Relaxed structures: Fm-3m Pb(111) on Fm-3m Th(111)

1 cell of Pb(111) on 1 of Th(111), with [1-10] along [10-1]; the film is strained by +1.2% and +1.2% in the plane and −1.3% along its normal. The learned potential PET-MAD placed the film on the substrate, for up to three pairs of terminations. DFT then relaxed up to 6 Å on each side of the interface, with the rest of the substrate held and the rest of the film rigid, and the same atoms of each slab alone.

The interface (Pb5Th4), relaxed in r2SCAN+rVV10:
9
Lattice="3.551 0 0 -1.7755 3.0753 0 0 0 35.84" pbc="T T F"
Th 0 0.036 6.668
Th 1.775 1.033 9.42
Th 0.068 2.098 12.266
Th 0.006 0.083 15.178
Pb 0.08 2.126 17.993
Pb 2.091 1.052 20.797
Pb 0.378 0.003 23.595
Pb 0.381 2.054 26.485
Pb 2.164 1.03 29.201

The strained slab of Fm-3m Pb(111) alone (Pb5), relaxed in r2SCAN+rVV10:
5
Lattice="3.551 0 0 -1.7755 3.0753 0 0 0 25.6" pbc="T T F"
Pb 0.249 2.191 7.327
Pb 2.094 1.127 9.957
Pb 0.391 0.063 12.788
Pb 0.393 2.114 15.679
Pb 2.177 1.09 18.395
